Relaxed structures: Pnnm FeSe2(101) on Fm-3m SrO(100)

2 cells of FeSe2(101) on 5 of SrO(100), with [11-1] along [01-3]; the film is strained by +0.2% and −3.4% in the plane and +0.9% along its normal. The learned potential PET-MAD placed the film on the substrate, for up to three pairs of terminations. DFT then relaxed up to 6 Å on each side of the interface, with the rest of the substrate held and the rest of the film rigid, and the same atoms of each slab alone.

The interface (32 Fe, 35 O, 64 Se and 35 Sr atoms), relaxed in r2SCAN+rVV10:
166
Lattice="3.6408 7.2816 0 -7.2816 3.6408 0 0 0 53.76" pbc="T T F"
Sr 0 0 6.946
Sr -3.641 3.641 6.946
Sr 0 3.641 6.946
Sr -3.641 7.282 6.946
Sr 0 7.282 6.946
O -1.821 1.816 7.017
O -5.462 5.457 7.017
O -1.822 5.457 7.017
O 1.819 5.457 7.017
O -1.822 9.098 7.017
O -0.001 0.001 9.498
Sr -1.82 1.822 9.496
O -3.642 3.642 9.498
O -0.001 3.642 9.498
Sr -5.461 5.463 9.496
Sr -1.82 5.463 9.496
Sr 1.821 5.463 9.496
O -3.642 7.283 9.498
O -0.001 7.283 9.498
Sr -1.82 9.104 9.496
Sr 0 0 12.078
O -1.82 1.82 12.078
Sr -3.641 3.641 12.078
Sr 0 3.641 12.078
O -5.461 5.461 12.078
O -1.82 5.461 12.078
O 1.82 5.461 12.078
Sr -3.641 7.282 12.078
Sr 0 7.282 12.078
O -1.82 9.102 12.078
O 0 0 14.652
Sr -1.82 1.82 14.652
O -3.641 3.641 14.652
O 0 3.641 14.652
Sr -5.461 5.461 14.652
Sr -1.82 5.461 14.652
Sr 1.82 5.461 14.652
O -3.641 7.282 14.652
O 0 7.282 14.652
Sr -1.82 9.102 14.652
Sr 0 0 17.227
O -1.82 1.82 17.227
Sr -3.641 3.641 17.227
Sr 0 3.641 17.227
O -5.461 5.461 17.227
O -1.82 5.461 17.227
O 1.82 5.461 17.227
Sr -3.641 7.282 17.227
Sr 0 7.282 17.227
O -1.82 9.102 17.227
Sr -1.817 1.819 19.799
O -7.274 3.645 19.829
O -3.64 3.636 19.823
O 0.012 3.639 19.835
Sr -5.455 5.457 19.806
Sr -1.816 5.456 19.803
Sr 1.826 5.467 19.803
O -3.635 7.28 19.829
O -0.007 7.283 19.822
Sr -1.82 9.105 19.805
O -1.816 1.807 22.261
O -1.805 5.422 22.281
O -5.422 5.452 22.298
O 1.81 5.493 22.271
O -1.84 9.106 22.299
Sr -0.006 0.013 22.384
Sr -3.627 3.632 22.372
Sr 0.023 3.643 22.368
Sr -3.628 7.28 22.364
Sr -0.003 7.28 22.365
Se -0.015 1.81 25.373
Se -3.156 2.157 25.35
Se -1.823 7.276 25.371
Se -4.974 7.611 25.396
Fe -1.455 3.474 26.091
Fe -5.141 5.419 26.076
Fe 0.331 7.237 26.103
Fe -3.268 8.932 26.092
Se -5.151 3.118 26.505
Se 0.292 4.947 26.504
Se -2.85 5.297 26.5
Se 2.613 7.109 26.506
Se -1.282 2.788 28.22
Se -5.406 6.059 28.213
Se 0.046 7.891 28.225
Se -3.102 8.25 28.22
Fe 0.445 4.165 28.819
Fe -3.197 5.998 28.822
Fe 2.255 7.817 28.822
Fe -1.379 9.631 28.826
Se -3.256 3.744 29.445
Se -6.417 4.118 29.444
Se 2.207 5.562 29.445
Se -0.952 5.935 29.446
Se -1.64 1.239 31.065
Se 0.658 3.446 31.065
Se -3.46 6.7 31.065
Se -1.163 8.908 31.065
Fe -3.043 3.007 31.699
Fe -6.681 4.83 31.697
Fe -1.22 6.65 31.697
Fe -4.863 8.469 31.699
Se -1.281 4.39 32.33
Se -4.441 4.779 32.33
Se 1.02 6.599 32.33
Se -3.101 9.851 32.33
Se 0.322 1.893 33.949
Se -2.842 2.28 33.948
Se -1.498 7.354 33.949
Se -4.662 7.741 33.948
Fe -1.081 3.661 34.582
Fe -4.72 5.484 34.581
Fe 0.742 7.304 34.581
Fe -2.901 9.123 34.582
Se -4.78 3.224 35.213
Se 0.681 5.044 35.213
Se -2.48 5.433 35.213
Se 2.982 7.253 35.213
Se -0.88 2.934 36.832
Se -4.998 6.187 36.832
Se 0.463 8.008 36.832
Se -2.7 8.395 36.832
Fe -0.938 0.677 37.464
Fe -4.58 2.495 37.466
Fe 0.881 4.315 37.466
Fe -2.758 6.138 37.464
Se -2.819 3.877 38.097
Se -5.979 4.266 38.097
Se 2.643 5.698 38.097
Se -0.518 6.087 38.097
Se -1.216 1.38 39.716
Se 1.082 3.588 39.715
Se -3.036 6.841 39.716
Se -0.739 9.049 39.715
Fe -2.619 3.149 40.349
Fe -6.257 4.971 40.347
Fe -0.796 6.792 40.347
Fe -4.439 8.61 40.349
Se -0.857 4.531 40.98
Se -4.018 4.92 40.98
Se 1.444 6.741 40.98
Se -2.677 9.993 40.98
Se 0.752 2.045 42.593
Se -2.406 2.413 42.593
Se -1.069 7.506 42.593
Se -4.226 7.875 42.593
Fe -0.649 3.808 43.228
Fe -4.287 5.623 43.228
Fe 1.174 7.443 43.228
Fe -2.469 9.269 43.228
Se -4.366 3.374 43.809
Se 1.096 5.194 43.809
Se -2.06 5.56 43.808
Se 3.401 7.381 43.808
Se -0.542 3.033 45.538
Se -4.667 6.307 45.54
Se 0.794 8.127 45.54
Se -2.362 8.494 45.538
Fe -0.549 0.721 45.927
Fe -4.242 2.69 45.928
Fe 1.22 4.511 45.928
Fe -2.37 6.182 45.927
Se -2.499 3.993 46.683
Se -5.657 4.365 46.685
Se -0.196 6.185 46.685
Se -4.319 9.454 46.683

The strained slab of Pnnm FeSe2(101) alone (32 Fe and 64 Se atoms), relaxed in r2SCAN+rVV10:
96
Lattice="3.6408 7.2816 0 -7.2816 3.6408 0 0 0 34.56" pbc="T T F"
Se 0.011 1.793 6.627
Se -3.14 2.144 6.627
Se -1.81 7.255 6.627
Se -4.96 7.605 6.627
Fe -1.435 3.454 7.356
Fe -5.12 5.409 7.356
Fe 0.341 7.23 7.356
Fe -3.255 8.915 7.356
Se -5.135 3.104 7.764
Se 0.327 4.925 7.764
Se -2.829 5.289 7.764
Se 2.632 7.11 7.764
Se -1.265 2.777 9.481
Se -5.391 6.053 9.481
Se 0.07 7.874 9.481
Se -3.085 8.238 9.481
Fe 0.461 4.155 10.08
Fe -3.183 5.987 10.08
Fe 2.278 7.807 10.08
Fe -1.359 9.616 10.08
Se -3.239 3.732 10.704
Se -6.397 4.105 10.704
Se 2.222 5.552 10.704
Se -0.936 5.925 10.704
Se -1.623 1.229 12.323
Se 0.675 3.437 12.322
Se -3.443 6.69 12.323
Se -1.145 8.898 12.322
Fe -3.025 2.998 12.956
Fe -6.664 4.82 12.954
Fe -1.203 6.64 12.954
Fe -4.846 8.459 12.956
Se -1.264 4.38 13.587
Se -4.424 4.769 13.587
Se 1.037 6.589 13.587
Se -3.084 9.841 13.587
Se 0.339 1.883 15.206
Se -2.824 2.27 15.206
Se -1.481 7.344 15.206
Se -4.645 7.731 15.206
Fe -1.064 3.652 15.84
Fe -4.702 5.474 15.838
Fe 0.759 7.294 15.838
Fe -2.884 9.113 15.84
Se -4.763 3.214 16.471
Se 0.698 5.034 16.471
Se -2.462 5.423 16.471
Se 2.999 7.243 16.471
Se -0.863 2.924 18.089
Se -4.981 6.178 18.09
Se 0.48 7.998 18.09
Se -2.683 8.385 18.089
Fe -0.92 0.667 18.721
Fe -4.563 2.485 18.723
Fe 0.898 4.305 18.723
Fe -2.741 6.128 18.721
Se -2.801 3.868 19.354
Se -5.962 4.256 19.354
Se 2.66 5.688 19.354
Se -0.501 6.077 19.354
Se -1.199 1.37 20.973
Se 1.099 3.578 20.972
Se -3.019 6.831 20.973
Se -0.721 9.039 20.972
Fe -2.602 3.139 21.607
Fe -6.24 4.961 21.605
Fe -0.779 6.782 21.605
Fe -4.422 8.6 21.607
Se -0.84 4.521 22.238
Se -4 4.91 22.237
Se 1.461 6.731 22.237
Se -2.66 9.983 22.238
Se 0.769 2.035 23.85
Se -2.388 2.404 23.85
Se -1.051 7.496 23.85
Se -4.209 7.865 23.85
Fe -0.632 3.798 24.486
Fe -4.27 5.613 24.485
Fe 1.192 7.433 24.485
Fe -2.452 9.259 24.486
Se -4.348 3.364 25.066
Se 1.113 5.184 25.066
Se -2.043 5.551 25.065
Se 3.418 7.371 25.065
Se -0.524 3.023 26.796
Se -4.65 6.297 26.797
Se 0.811 8.117 26.797
Se -2.345 8.484 26.796
Fe -0.532 0.711 27.184
Fe -4.224 2.68 27.186
Fe 1.237 4.501 27.186
Fe -2.353 6.172 27.184
Se -2.481 3.983 27.94
Se -5.64 4.355 27.942
Se -0.179 6.175 27.942
Se -4.302 9.444 27.94
